Relaxed structures: Fe7InN2

In Fe7InN2, a fraction x of the N atoms was replaced by C. Every composition used one cell of 10 atoms with 2 of these sites, and the atoms and the lattice relaxed.

Fe7InN2 (Fm-3m), spin-polarized, relaxed in r2SCAN (our DFT code):
{"group": "Fm-3m", "cell": {"a": 7.696}, "sites": [["Fe", "4a", 0, 0, 0], ["Fe", "24d", 0, 0.25, 0.25], ["In", "4b", 0, 0, 0.5], ["N", "8c", 0.25, 0.25, 0.25]]}

Fe7InN2 (Fm-3m), spin-polarized, relaxed in BEEF-vdW (VASP):
{"group": "Fm-3m", "cell": {"a": 7.734}, "sites": [["Fe", "4a", 0, 0, 0], ["Fe", "24d", 0, 0.25, 0.25], ["In", "4b", 0, 0, 0.5], ["N", "8c", 0.25, 0.25, 0.25]]}

Fe7InN2 (Fm-3m), spin-polarized, relaxed in LAK (VASP):
{"group": "Fm-3m", "cell": {"a": 7.901}, "sites": [["Fe", "4a", 0, 0, 0], ["Fe", "24d", 0, 0.25, 0.25], ["In", "4b", 0, 0, 0.5], ["N", "8c", 0.25, 0.25, 0.25]]}

Fe7InN2 (Fm-3m), spin-polarized, relaxed in HSE06 (our DFT code):
{"group": "Fm-3m", "cell": {"a": 7.778}, "sites": [["Fe", "4a", 0, 0, 0], ["Fe", "24d", 0, 0.25, 0.25], ["In", "4b", 0, 0, 0.5], ["N", "8c", 0.25, 0.25, 0.25]]}

Fe7InCN (F-43m), spin-polarized, relaxed in BEEF-vdW (VASP):
{"group": "F-43m", "cell": {"a": 7.735}, "sites": [["C", "4d", 0.25, 0.25, 0.75], ["Fe", "4a", 0, 0, 0], ["Fe", "24g", 0.0003, 0.25, 0.25], ["In", "4b", 0, 0, 0.5], ["N", "4c", 0.25, 0.25, 0.25]]}

Fe7InCN (F-43m), spin-polarized, relaxed in LAK (VASP):
{"group": "F-43m", "cell": {"a": 7.891}, "sites": [["C", "4c", 0.25, 0.25, 0.25], ["Fe", "4a", 0, 0, 0], ["Fe", "24g", 0.0001, 0.25, 0.25], ["In", "4b", 0, 0, 0.5], ["N", "4d", 0.25, 0.25, 0.75]]}

Fe7InC2 (Fm-3m), spin-polarized, relaxed in PBEsol (our DFT code):
{"group": "Fm-3m", "cell": {"a": 7.526}, "sites": [["C", "8c", 0.25, 0.25, 0.25], ["Fe", "4a", 0, 0, 0], ["Fe", "24d", 0, 0.25, 0.25], ["In", "4b", 0, 0, 0.5]]}

Fe7InC2 (Fm-3m), spin-polarized, relaxed in BEEF-vdW (VASP):
{"group": "Fm-3m", "cell": {"a": 7.732}, "sites": [["C", "8c", 0.25, 0.25, 0.25], ["Fe", "4a", 0, 0, 0], ["Fe", "24d", 0, 0.25, 0.25], ["In", "4b", 0, 0, 0.5]]}

Fe7InC2 (Fm-3m), spin-polarized, relaxed in LAK (VASP):
{"group": "Fm-3m", "cell": {"a": 7.894}, "sites": [["C", "8c", 0.25, 0.25, 0.25], ["Fe", "4a", 0, 0, 0], ["Fe", "24d", 0, 0.25, 0.25], ["In", "4b", 0, 0, 0.5]]}

Fe7InC2 (Fm-3m), spin-polarized, relaxed in HSE06 (our DFT code):
{"group": "Fm-3m", "cell": {"a": 7.819}, "sites": [["C", "8c", 0.25, 0.25, 0.25], ["Fe", "4a", 0, 0, 0], ["Fe", "24d", 0, 0.25, 0.25], ["In", "4b", 0, 0, 0.5]]}
